Relaxed point defects in AgO15Sc6Ga3Au2 (P-6m2)

Each is one defect in a periodic cell, named by the atoms that it adds and removes. Nearby atoms may have rearranged, and its site needn't be the most stable one. Unless it was free, the lattice is the bulk crystal's, which may come from another functional.

One interstitial Ga atom (Ag9Au18Ga28O135Sc54, charge +1), loosely relaxed in r2SCAN:
244
Lattice="9.7847 0 0 4.8924 8.4738 0 0 0 36.0275" pbc="T T T"
Ag 9.78 1.828 -0.003
Ag 4.888 4.653 -0.002
Ag 8.254 4.741 -0.002
Ag 11.39 4.775 -0.001
Ag 9.777 7.481 -0.002
Ag 13.143 7.566 0
O 3.368 1.946 2.065
O 6.533 1.947 2.071
O 9.843 1.862 2.071
O 4.948 4.688 2.072
O 8.265 4.773 2.074
O 11.423 4.77 2.074
O 9.838 7.512 2.073
O 6.532 7.599 2.071
O 13.155 7.597 2.076
Sc 3.318 0.035 2.977
Sc 6.581 0.033 2.988
Sc 1.687 2.859 2.972
Sc 8.214 2.859 2.982
Sc 3.317 5.687 2.992
Sc 6.581 5.688 2.977
Sc 0.056 0.035 3.245
Sc 4.95 2.86 3.223
Sc 9.842 5.686 3.246
O 4.942 0.893 4.081
O 1.775 1.028 4.091
O 8.137 1.033 4.082
O 9.849 3.707 4.097
O 3.241 3.838 4.081
O 6.664 3.851 4.085
O 4.961 6.534 4.082
O 8.131 6.68 4.098
O 11.546 6.669 4.077
O 0.057 0.036 5.784
O 4.959 2.866 5.818
O 9.852 5.691 5.806
Ga 1.688 0.978 6.022
Ga 4.97 0.978 6.012
Ga 8.218 0.975 6.028
Ga 3.329 3.819 6.01
Ga 6.592 3.809 6.015
Ga 9.853 3.808 6.036
Ga 4.951 6.634 6.028
Ga 8.222 6.633 6.037
Ga 11.477 6.631 6.035
O 6.596 0.031 6.138
O 3.321 5.702 6.144
O 3.332 0.05 6.226
O 1.706 2.865 6.225
O 8.221 2.859 6.205
O 6.584 5.695 6.204
O 1.552 0.9 7.968
O 8.295 0.917 7.993
O 5.025 1.06 7.968
O 3.427 3.823 7.966
O 6.514 3.764 7.976
O 9.844 3.921 7.99
O 8.314 6.568 7.991
O 11.402 6.588 8.007
O 4.941 6.73 7.993
Sc 3.33 0.067 8.831
Sc 1.72 2.855 8.833
Sc 8.227 2.87 8.839
Sc 6.596 5.693 8.844
Sc 6.592 0.029 8.914
Sc 3.32 5.697 8.908
Sc 4.947 2.86 9.069
Sc 0.056 0.034 9.157
Sc 9.847 5.688 9.188
O 3.252 1.881 9.764
O 6.701 1.902 9.993
O 9.836 1.99 10.01
O 8.155 4.712 9.993
O 11.541 4.699 10.009
O 4.991 4.853 9.99
O 6.641 7.53 10.011
O 13.05 7.536 10.018
O 9.836 7.649 10.009
Au 4.301 2.456 11.88
Au 6.845 1.843 12.03
Au 8.123 4.697 12.034
Au 5.003 4.999 12.028
Au 12.952 7.478 12.05
Au 9.726 1.982 12.051
Au 11.494 4.652 12.053
Au 6.586 7.442 12.052
Au 9.77 7.627 12.052
Ga 2.318 1.356 12.472
O 6.596 1.8 14.069
O 9.719 1.919 14.1
O 8.018 4.626 14.079
O 11.415 4.588 14.101
O 4.853 4.802 14.069
O 12.903 7.446 14.087
O 6.525 7.455 14.101
O 9.682 7.587 14.1
O 2.935 1.694 14.23
Sc 4.816 2.777 14.806
Sc 9.716 5.606 14.843
Sc 14.585 8.417 14.921
Sc 8.075 2.788 15.233
Sc 6.454 5.594 15.224
Sc 12.969 5.602 15.19
Sc 11.339 8.424 15.185
Sc 11.324 2.787 15.363
Sc 8.078 8.409 15.361
O 6.328 3.652 16.05
O 1.393 0.802 16.148
O 8.172 0.837 16.084
O 4.845 1.039 16.056
O 3.324 3.668 16.057
O 9.689 3.863 16.096
O 8.19 6.454 16.095
O 11.248 6.492 16.064
O 4.816 6.654 16.083
O 8.076 2.781 17.831
O 11.351 2.79 17.802
O 6.45 5.598 17.839
O 12.973 5.601 17.845
O 8.095 8.431 17.798
O 11.341 8.427 17.854
Ga 4.833 0.904 18.032
Ga 8.076 0.896 18.039
Ga 3.203 3.727 18.033
Ga 6.45 3.719 18.027
Ga 9.705 3.728 18.046
Ga 4.818 6.54 18.039
Ga 8.085 6.537 18.045
Ga 11.348 6.546 18.026
Ga 1.551 0.891 18.066
O 4.825 2.782 18.282
O 9.721 5.609 18.299
O 14.59 8.42 18.319
O 4.812 0.786 19.963
O 1.668 0.958 19.967
O 7.982 0.965 19.97
O 9.719 3.602 19.964
O 3.092 3.771 19.963
O 6.554 3.777 19.965
O 4.825 6.424 19.969
O 7.984 6.614 19.963
O 11.45 6.603 19.965
Sc 4.823 2.78 20.771
Sc 9.719 5.607 20.766
Sc 14.601 8.425 20.769
Sc 8.081 2.78 21.111
Sc 11.347 2.782 21.114
Sc 6.452 5.602 21.101
Sc 12.976 5.604 21.101
Sc 8.086 8.429 21.12
Sc 11.346 8.429 21.091
O 9.717 1.756 21.955
O 3.265 1.882 21.961
O 6.381 1.877 21.957
O 4.823 4.582 21.956
O 8.162 4.709 21.954
O 11.276 4.705 21.956
O 9.719 7.408 21.954
O 6.381 7.529 21.955
O 13.049 7.53 21.954
Au 6.456 1.837 24.001
Au 9.771 1.84 23.999
Au 3.223 1.884 24.006
Au 4.878 4.665 24
Au 8.118 4.707 24.001
Au 11.349 4.663 24.002
Au 6.454 7.49 24
Au 9.771 7.492 23.998
Au 13.011 7.528 24.002
O 6.527 1.81 26.035
O 3.179 1.886 26.038
O 9.812 1.922 26.034
O 11.42 4.635 26.036
O 4.919 4.747 26.035
O 8.071 4.709 26.035
O 6.526 7.46 26.034
O 12.964 7.532 26.037
O 9.812 7.572 26.032
Sc 4.874 2.814 26.9
Sc 9.766 5.638 26.899
Sc 14.659 8.462 26.9
Sc 8.136 2.813 26.987
Sc 13.029 5.637 26.993
Sc 8.136 8.462 26.984
Sc 11.398 2.814 27.218
Sc 6.505 5.639 27.215
Sc 11.398 8.463 27.216
O 1.586 0.847 28.031
O 8.228 0.949 28.029
O 4.818 0.999 28.03
O 6.477 3.673 28.03
O 3.336 3.771 28.03
O 9.711 3.826 28.03
O 11.366 6.498 28.029
O 8.227 6.6 28.029
O 4.821 6.651 28.029
O 11.405 2.82 29.766
O 6.513 5.644 29.766
O 11.406 8.468 29.767
Ga 1.622 0.933 29.986
Ga 4.88 0.937 29.986
Ga 8.146 0.941 29.988
O 8.145 2.821 30.015
Ga 3.254 3.766 29.989
Ga 6.515 3.758 29.987
Ga 9.771 3.763 29.987
O 13.037 5.645 30.003
Ga 4.879 6.586 29.988
Ga 8.146 6.59 29.986
Ga 11.408 6.582 29.988
O 8.145 8.47 30.024
O 4.882 2.821 30.165
O 9.775 5.646 30.163
O 14.667 8.469 30.164
O 4.932 0.871 31.941
O 8.062 0.928 31.941
O 1.652 1.011 31.94
O 9.821 3.696 31.941
O 3.17 3.756 31.94
O 6.547 3.835 31.941
O 4.926 6.518 31.941
O 8.062 6.574 31.941
O 11.441 6.657 31.942
Sc 4.88 2.818 32.815
Sc 9.772 5.642 32.818
Sc 14.664 8.466 32.817
Sc 8.141 2.818 32.949
Sc 8.141 8.467 32.941
Sc 13.033 5.643 32.957
Sc 11.402 2.817 33.071
Sc 6.51 5.642 33.072
Sc 11.403 8.466 33.072
O 9.744 1.836 33.956
O 3.302 1.874 33.951
O 6.491 1.922 33.955
O 4.852 4.66 33.957
O 8.194 4.7 33.958
O 11.382 4.746 33.959
O 9.744 7.486 33.955
O 13.086 7.525 33.96
O 6.492 7.572 33.954
Ag 3.357 1.913 36.018
Ag 6.5 1.952 36.024
Ag 6.5 7.602 36.023

One interstitial Au atom (Ag9Au19Ga27O135Sc54, charge +1), relaxed in r2SCAN:
244
Lattice="9.7847 0 0 4.8924 8.4738 0 0 0 36.0275" pbc="T T T"
Ag 3.178 1.832 0.004
Ag 6.602 1.83 0.01
Ag 4.876 4.746 0.02
Ag 6.585 7.587 0.014
Ag 9.793 7.575 -0.001
Ag 13.011 7.577 0.023
Au 9.786 1.555 0.051
Ag 7.524 4.948 0.103
Ag 11.997 4.968 0.094
O 3.211 1.829 2.075
O 6.571 1.822 2.082
O 9.785 1.836 2.054
O 4.894 4.732 2.088
O 8.08 4.652 2.125
O 11.489 4.657 2.119
O 6.574 7.458 2.09
O 9.791 7.544 2.068
O 12.995 7.463 2.099
Sc 4.892 2.782 2.947
Sc 9.783 5.611 2.953
Sc 4.892 8.405 2.983
Sc 1.651 2.788 3.202
Sc 8.133 2.789 3.191
Sc 3.256 5.613 3.241
Sc 8.157 8.438 3.16
Sc 11.412 8.438 3.195
Sc 6.531 5.611 3.253
O 1.563 0.862 4.096
O 8.235 0.871 4.098
O 4.886 0.994 4.091
O 3.348 3.676 4.106
O 6.44 3.67 4.109
O 9.786 3.8 4.075
O 8.247 6.534 4.103
O 11.327 6.52 4.107
O 4.893 6.647 4.119
O 1.634 2.8 5.89
O 8.161 2.802 5.908
O 3.262 5.621 5.886
O 6.532 5.621 5.87
O 8.158 8.454 5.935
O 11.42 8.454 5.898
Ga 1.64 0.921 6.061
Ga 4.897 0.914 6.056
Ga 8.155 0.922 6.062
Ga 3.26 3.741 6.071
Ga 6.534 3.741 6.072
Ga 9.79 3.735 6.057
Ga 4.898 6.557 6.078
Ga 8.156 6.575 6.062
Ga 11.421 6.574 6.067
O 4.896 2.799 6.29
O 9.789 5.619 6.276
O 4.898 8.448 6.284
O 4.9 0.814 8
O 1.714 0.971 8.002
O 8.068 0.961 7.999
O 9.79 3.637 7.998
O 3.172 3.788 8.002
O 6.611 3.795 8.003
O 4.897 6.456 8.001
O 8.063 6.602 7.998
O 11.505 6.613 7.999
Sc 4.892 2.793 8.816
Sc 9.783 5.617 8.815
Sc 4.892 8.446 8.816
Sc 1.628 2.793 9.134
Sc 8.155 2.794 9.119
Sc 3.259 5.618 9.129
Sc 6.525 5.618 9.143
Sc 8.154 8.445 9.11
Sc 11.414 8.444 9.129
O 9.781 1.78 9.995
O 3.329 1.888 9.994
O 6.462 1.892 9.993
O 4.889 4.604 9.996
O 8.223 4.712 9.998
O 11.352 4.717 9.995
O 9.781 7.43 9.99
O 6.462 7.543 9.992
O 13.113 7.539 9.995
Au 3.274 1.855 12.039
Au 6.526 1.875 12.036
Au 9.774 1.855 12.038
Au 4.882 4.679 12.039
Au 8.163 4.679 12.042
Au 11.423 4.7 12.039
Au 6.53 7.525 12.036
Au 9.771 7.508 12.034
Au 13.055 7.505 12.039
O 3.209 1.817 14.075
O 6.591 1.852 14.074
O 9.765 1.937 14.075
O 8.1 4.641 14.078
O 11.485 4.676 14.075
O 4.873 4.761 14.075
O 6.592 7.499 14.074
O 12.992 7.466 14.076
O 9.764 7.586 14.072
Sc 4.89 2.809 14.884
Sc 9.782 5.634 14.883
Sc 4.89 8.458 14.883
Sc 1.628 2.809 15.106
Sc 6.52 5.633 15.11
Sc 11.412 8.458 15.106
Sc 8.151 2.809 15.214
Sc 3.259 5.634 15.214
Sc 8.152 8.458 15.211
O 1.533 0.902 16.068
O 8.224 0.857 16.067
O 4.917 1.024 16.066
O 3.332 3.682 16.068
O 6.425 3.726 16.069
O 9.811 3.85 16.066
O 8.225 6.507 16.067
O 11.317 6.552 16.068
O 4.917 6.675 16.066
O 8.155 2.814 17.827
O 3.262 5.639 17.827
O 8.155 8.464 17.829
O 1.631 2.814 17.939
O 6.523 5.638 17.935
O 11.415 8.463 17.937
Ga 1.631 0.934 18.014
Ga 4.895 0.931 18.014
Ga 8.151 0.931 18.013
Ga 3.259 3.756 18.014
Ga 6.524 3.758 18.016
Ga 9.787 3.755 18.013
Ga 4.894 6.58 18.013
Ga 8.151 6.581 18.014
Ga 11.416 6.583 18.015
O 4.892 2.814 18.269
O 9.785 5.639 18.269
O 4.892 8.464 18.267
O 4.869 0.831 19.965
O 1.726 0.96 19.967
O 8.077 0.997 19.966
O 9.761 3.655 19.964
O 3.186 3.822 19.967
O 6.619 3.785 19.967
O 4.869 6.48 19.965
O 8.077 6.646 19.966
O 11.512 6.609 19.967
Sc 4.89 2.81 20.759
Sc 9.782 5.635 20.757
Sc 4.889 8.46 20.759
Sc 1.628 2.809 21.04
Sc 6.52 5.635 21.042
Sc 11.413 8.459 21.042
Sc 8.151 2.81 21.101
Sc 3.259 5.635 21.103
Sc 8.15 8.46 21.102
O 9.796 1.802 21.96
O 3.315 1.918 21.961
O 6.454 1.89 21.961
O 4.905 4.627 21.962
O 8.208 4.743 21.959
O 11.346 4.715 21.959
O 6.454 7.54 21.962
O 9.797 7.451 21.96
O 13.1 7.567 21.963
Au 9.788 1.808 23.997
Au 3.325 1.914 23.998
Au 6.459 1.891 23.998
Au 4.897 4.626 23.999
Au 8.217 4.735 23.995
Au 11.352 4.715 23.995
Au 6.459 7.544 24
Au 9.79 7.456 23.997
Au 13.109 7.562 24
O 9.787 1.798 26.043
O 3.33 1.908 26.044
O 6.462 1.904 26.045
O 4.895 4.623 26.046
O 8.222 4.734 26.041
O 11.354 4.73 26.042
O 9.788 7.451 26.044
O 6.463 7.557 26.047
O 13.113 7.56 26.048
Sc 1.633 2.81 26.903
Sc 8.155 2.811 26.9
Sc 3.263 5.636 26.903
Sc 6.525 5.636 26.906
Sc 8.157 8.463 26.91
Sc 11.415 8.462 26.915
Sc 4.894 2.81 27.228
Sc 9.786 5.634 27.215
Sc 4.894 8.463 27.227
O 4.894 0.832 28.041
O 1.72 0.988 28.041
O 8.073 0.99 28.042
O 9.787 3.653 28.044
O 3.172 3.805 28.039
O 6.62 3.803 28.038
O 4.895 6.479 28.038
O 8.075 6.627 28.037
O 11.502 6.624 28.036
O 4.896 2.818 29.754
O 9.788 5.635 29.785
O 4.896 8.465 29.76
Ga 1.637 0.937 29.975
Ga 4.896 0.93 29.984
Ga 8.153 0.937 29.978
Ga 9.788 3.749 29.976
Ga 3.262 3.764 29.971
Ga 6.529 3.763 29.969
Ga 4.896 6.576 29.972
Ga 8.149 6.591 29.966
Ga 11.426 6.59 29.966
O 3.265 5.641 30.139
O 6.527 5.641 30.134
O 8.155 8.471 30.132
O 11.421 8.47 30.122
O 1.634 2.821 30.166
O 8.158 2.821 30.169
O 1.549 0.892 31.946
O 8.235 0.889 31.948
O 4.897 1.021 31.948
O 3.347 3.714 31.943
O 6.436 3.714 31.94
O 8.225 6.55 31.93
O 11.347 6.552 31.931
O 4.896 6.667 31.938
O 9.788 3.822 31.978
Sc 1.667 2.807 32.815
Sc 8.115 2.808 32.809
Sc 3.267 5.648 32.846
Sc 6.517 5.646 32.85
Sc 8.153 8.47 32.866
Sc 11.415 8.47 32.88
Sc 9.783 5.678 33.007
Sc 4.892 2.81 33.104
Sc 4.892 8.433 33.086
O 9.785 7.57 33.95
O 3.207 1.854 33.952
O 6.578 1.857 33.956
O 9.784 1.855 34.029
O 8.068 4.696 33.956
O 11.501 4.703 33.962
O 4.892 4.755 33.972
O 6.577 7.497 33.958
O 12.998 7.493 33.963
Ag 9.763 4.043 35.41

O in place of one Ag atom (Ag8Au18Ga27O136Sc54, charge -1), loosely relaxed in r2SCAN:
243
Lattice="9.7847 0 0 4.8924 8.4738 0 0 0 36.0275" pbc="T T T"
Ag 3.194 1.845 0.005
Ag 4.897 4.77 0.003
Ag 6.592 7.506 0.003
Ag 12.941 7.477 -0.003
Ag 9.784 7.586 0
O 6.542 1.843 2.07
O 3.239 1.914 2.073
O 9.854 1.931 2.149
O 4.953 4.747 2.073
O 8.127 4.749 2.063
O 11.434 4.681 2.064
O 6.546 7.493 2.074
O 9.843 7.573 2.07
O 13.011 7.567 2.072
Sc 9.801 0.054 2.943
Sc 3.273 0.012 3
Sc 4.911 2.837 2.995
Sc 8.208 2.818 2.96
Sc 3.279 5.663 3.005
Sc 9.8 5.66 2.983
Sc 6.544 0.014 3.218
Sc 11.39 2.816 3.175
Sc 6.536 5.663 3.229
O 1.66 0.856 4.102
O 4.838 0.992 4.094
O 8.226 0.984 4.099
O 6.539 3.697 4.088
O 3.353 3.821 4.091
O 9.723 3.849 4.101
O 11.425 6.521 4.094
O 4.836 6.647 4.09
O 8.247 6.642 4.095
O 6.53 0.006 5.841
O 1.637 2.833 5.84
O 6.536 5.659 5.827
Ga 4.904 0.948 6.034
Ga 8.16 0.947 6.03
Ga 1.639 0.952 6.03
Ga 3.268 3.771 6.02
Ga 6.534 3.774 6.023
Ga 9.795 3.777 6.029
Ga 4.902 6.602 6.023
Ga 8.162 6.597 6.034
Ga 11.422 6.601 6.035
O 0.009 0.01 6.194
O 3.275 0.007 6.199
O 4.904 2.831 6.187
O 8.166 2.832 6.195
O 3.27 5.659 6.19
O 9.795 5.662 6.202
O 4.985 0.901 8.001
O 8.079 0.9 8
O 1.639 1.041 7.999
O 3.19 3.724 7.992
O 9.875 3.726 7.999
O 6.53 3.869 7.994
O 4.985 6.55 7.994
O 8.078 6.548 8
O 11.426 6.694 8.003
Sc 0.007 0.003 8.884
Sc 3.269 0.005 8.872
Sc 4.899 2.83 8.884
Sc 8.16 2.829 8.872
Sc 3.271 5.653 8.869
Sc 9.792 5.653 8.885
Sc 6.531 0.005 9.181
Sc 1.639 2.829 9.17
Sc 6.529 5.653 9.175
O 3.332 1.856 9.988
O 9.732 1.853 9.986
O 6.533 1.962 9.991
O 4.838 4.677 9.989
O 8.223 4.681 9.991
O 11.427 4.783 9.987
O 9.731 7.501 9.991
O 13.118 7.505 9.991
O 6.534 7.608 9.989
Au 3.289 1.849 12.025
Au 6.566 1.934 12.027
Au 9.743 1.894 12.022
Au 4.844 4.714 12.025
Au 8.177 4.673 12.028
Au 11.458 4.754 12.024
Au 9.74 7.542 12.027
Au 13.07 7.5 12.029
Au 6.567 7.579 12.026
O 3.238 1.822 14.071
O 6.596 1.89 14.074
O 9.748 1.939 14.069
O 8.128 4.646 14.075
O 11.489 4.719 14.07
O 4.856 4.762 14.072
O 6.597 7.541 14.073
O 13.02 7.473 14.075
O 9.75 7.588 14.075
Sc 0.002 0 14.903
Sc 4.896 2.823 14.903
Sc 9.788 5.649 14.904
Sc 6.526 0 15.028
Sc 1.633 2.825 15.009
Sc 6.525 5.649 15.021
Sc 8.157 2.825 15.233
Sc 3.264 5.649 15.233
Sc 8.157 8.473 15.234
O 8.202 0.861 16.067
O 1.542 0.954 16.067
O 4.946 1.023 16.067
O 3.302 3.68 16.068
O 6.433 3.773 16.067
O 9.847 3.843 16.067
O 8.2 6.506 16.068
O 11.326 6.595 16.067
O 4.949 6.672 16.066
O 3.266 0.002 17.806
O 8.158 2.828 17.806
O 3.267 5.652 17.807
O 6.527 0.002 18.015
Ga 1.634 0.946 18.015
Ga 4.898 0.941 18.019
Ga 8.154 0.943 18.019
Ga 3.264 3.767 18.015
Ga 6.528 3.772 18.019
Ga 9.792 3.768 18.014
O 6.527 5.652 18.025
Ga 4.899 6.591 18.018
Ga 8.154 6.592 18.019
Ga 11.421 6.596 18.019
O 1.636 2.827 18.051
O 0.003 0.003 18.236
O 4.898 2.826 18.237
O 9.789 5.653 18.238
O 1.729 0.937 19.971
O 4.852 0.857 19.972
O 8.104 1.022 19.972
O 9.734 3.687 19.969
O 6.621 3.771 19.973
O 3.22 3.852 19.97
O 4.849 6.509 19.973
O 11.514 6.598 19.972
O 8.106 6.673 19.973
Sc 0.001 0 20.799
Sc 4.894 2.824 20.796
Sc 9.785 5.649 20.797
Sc 6.525 -0.001 21.009
Sc 1.631 2.824 20.98
Sc 6.523 5.649 21.005
Sc 3.261 0 21.14
Sc 8.155 2.824 21.139
Sc 3.262 5.647 21.14
O 9.82 1.826 21.959
O 3.301 1.944 21.958
O 6.456 1.888 21.967
O 4.925 4.649 21.967
O 11.347 4.707 21.959
O 8.195 4.766 21.967
O 6.456 7.536 21.97
O 9.816 7.472 21.967
O 13.09 7.589 21.969
Au 9.815 1.826 24.002
Au 3.282 1.929 24.001
Au 6.445 1.853 24.011
Au 4.924 4.653 24.011
Au 11.336 4.68 24.002
Au 8.172 4.762 24.012
Au 6.443 7.503 24.016
Au 9.82 7.479 24.012
Au 13.069 7.579 24.014
O 6.437 1.84 26.049
O 9.817 1.824 26.042
O 3.262 1.936 26.039
O 11.331 4.674 26.04
O 4.93 4.656 26.051
O 8.147 4.766 26.051
O 6.437 7.494 26.056
O 9.824 7.479 26.05
O 13.041 7.592 26.054
Sc 8.132 2.809 26.853
Sc 13.028 5.64 26.858
Sc 8.136 8.459 26.859
Sc 11.397 2.81 27.09
Sc 6.501 5.639 27.134
Sc 11.398 8.462 27.135
Sc 4.872 2.811 27.176
Sc 9.765 5.634 27.178
Sc 14.659 8.462 27.194
O 1.704 0.909 28.042
O 4.795 0.869 28.04
O 8.125 1.032 28.046
O 6.597 3.717 28.035
O 9.7 3.683 28.035
O 3.22 3.845 28.032
O 4.796 6.522 28.05
O 11.488 6.54 28.038
O 8.124 6.677 28.039
O 4.873 2.812 29.8
O 9.765 5.628 29.801
O 14.663 8.47 29.812
O 11.401 2.817 29.918
O 6.504 5.64 29.863
O 11.402 8.466 29.865
Ga 1.613 0.934 30.017
Ga 4.871 0.928 30.001
Ga 8.142 0.931 30.02
Ga 9.764 3.749 29.995
Ga 3.248 3.761 29.988
Ga 6.498 3.756 29.99
Ga 4.877 6.588 30.026
Ga 8.137 6.58 29.999
Ga 11.395 6.577 29.995
O 8.129 2.816 30.219
O 13.032 5.64 30.211
O 8.132 8.464 30.212
O 4.941 0.983 31.936
O 3.278 3.665 31.929
O 6.398 3.79 31.923
O 9.825 3.796 31.946
O 8.154 6.483 31.927
O 11.294 6.605 31.92
O 8.151 0.847 31.962
O 1.525 0.954 31.966
O 4.942 6.643 31.957
Sc 8.087 2.833 32.762
Sc 13.03 5.649 32.791
Sc 8.125 8.451 32.803
Sc 1.659 2.832 32.979
Sc 6.495 5.646 33.025
Sc 11.395 8.451 33.024
Sc 4.873 2.807 33.077
Sc 9.761 5.624 33.069
Sc 9.755 0.01 33.194
O 6.56 1.897 33.942
O 8.109 4.645 33.945
O 11.453 4.709 33.94
O 12.954 7.391 33.936
O 6.605 7.504 33.949
O 3.226 1.824 33.955
O 9.714 2.079 33.98
O 4.834 4.721 33.958
O 9.724 7.545 33.953
O 9.587 1.02 34.989
Ag 6.623 1.849 36.023
Ag 8.102 4.699 36.021
Ag 11.465 4.696 36.019
